Relaxed surfaces of ReNbTa (I4mm)

Miller indices refer to the conventional cell with roughly a = 3.2 Å, c = 9.7 Å. A slab's termination, or an adsorbate's site, needn't be the most stable one. Unless it was free, the lattice is the bulk crystal's, which may come from another functional.

A (110) slab (7 Nb, 7 Re and 7 Ta atoms), relaxed in PBEsol:
21
Lattice="4.5077 0 0 -2.2538 4.8589 0 0 0 28.4231" pbc="T T F"
Nb 0 3.323 7.432
Ta 2.254 1.515 7.496
Re 2.254 4.857 7.595
Ta 0 1.578 9.697
Nb 2.254 3.278 9.694
Re 0 4.85 9.697
Ta 2.254 1.559 11.959
Nb 0 3.285 11.96
Re 2.254 4.852 11.959
Ta 0 1.558 14.212
Nb 2.254 3.286 14.212
Re 0 4.852 14.212
Ta 2.254 1.559 16.464
Nb 0 3.285 16.463
Re 2.254 4.852 16.464
Ta 0 1.578 18.726
Nb 2.254 3.278 18.729
Re 0 4.85 18.726
Re 2.254 4.857 20.828
Ta 2.254 1.515 20.927
Nb 0 3.323 20.991

A (103) slab (7 Nb, 7 Re and 7 Ta atoms), relaxed in PBEsol with the first 9 atoms held:
21
Lattice="3.1874 0 0 -1.5937 6.8168 0 0 0 28.6046" pbc="T T F"
Ta 0 0.105 11.994
Re 0 4.687 12.031
Nb 1.594 2.451 12.067
Nb 1.594 0.216 14.339
Re 0 2.451 14.303
Ta 1.594 4.686 14.266
Ta 1.594 2.45 16.538
Re 0 0.216 16.575
Nb 0 4.797 16.611
Nb 0 0.16 7.516
Ta 0 4.524 7.473
Re 1.594 2.375 7.651
Re 1.594 0.099 9.738
Ta 0 2.349 9.748
Nb 1.594 4.709 9.778
Ta 1.594 0.197 18.832
Nb 0 2.547 18.86
Re 1.594 4.803 18.862
Re 1.594 2.531 20.952
Ta 0 4.739 21.062
Nb 0 0.364 21.162

A (001) slab (3 Nb, 3 Re and 3 Ta atoms), relaxed in PBEsol with the first 3 atoms held:
9
Lattice="3.1874 0 0 0 3.1874 0 0 0 27.7532" pbc="T T F"
Nb 1.594 1.594 12.309
Re 0 0 13.877
Ta 1.594 1.594 15.444
Nb 0 0 7.494
Re 1.594 1.594 8.974
Ta 0 0 10.559
Nb 0 0 17.194
Re 1.594 1.594 18.797
Ta 0 0 20.245

A (112) slab (8 Nb, 8 Re and 8 Ta atoms), relaxed in PBEsol with the first 10 atoms held:
24
Lattice="4.5077 0 0 0 5.3562 0 0 0 30.5315" pbc="T T F"
Re 2.254 2.506 12.199
Ta 0 3.927 12.859
Nb 2.254 0.134 13.584
Re 0 1.557 14.244
Ta 2.254 2.979 14.903
Nb 0 4.542 15.628
Re 2.254 0.609 16.288
Ta 0 2.03 16.948
Nb 2.254 3.594 17.673
Re 0 5.017 18.333
Nb 0 3.103 7.612
Re 2.254 4.396 8.283
Ta 0 0.459 8.785
Nb 2.254 2.039 9.401
Re 0 3.449 10.154
Ta 2.254 4.877 10.82
Nb 0 1.084 11.53
Ta 2.254 1.086 19.002
Nb 0 2.644 19.722
Re 2.254 4.078 20.367
Ta 0 0.123 21.131
Nb 2.254 1.701 21.775
Re 0 3.125 22.251
Ta 2.254 4.439 22.885

A (105) slab (9 Nb, 9 Re and 9 Ta atoms), relaxed in PBEsol with the first 11 atoms held:
27
Lattice="3.1874 0 0 -1.5937 9.3331 0 0 0 29.1928" pbc="T T F"
Ta 0 0.621 11.786
Nb 1.594 2.879 12.428
Re 0 5.056 12.938
Ta 1.594 7.233 13.446
Nb 1.594 0.157 14.088
Re 0 2.335 14.597
Ta 1.594 4.511 15.105
Nb 0 6.769 15.747
Re 1.594 8.946 16.257
Ta 1.594 1.79 16.765
Nb 0 4.048 17.406
Nb 0 1.804 7.596
Re 1.594 3.846 8.114
Ta 0 5.975 8.45
Nb 1.593 8.323 9.045
Re 1.594 1.157 9.63
Ta 0 3.36 10.177
Nb 1.594 5.641 10.756
Re 0 7.783 11.234
Re 1.594 6.223 17.963
Ta 0 8.369 18.442
Nb 0 1.312 19.02
Re 1.594 3.522 19.563
Ta 0 5.698 20.125
Nb 1.594 8.022 20.77
Re 1.594 0.829 21.092
Ta 0 2.853 21.583
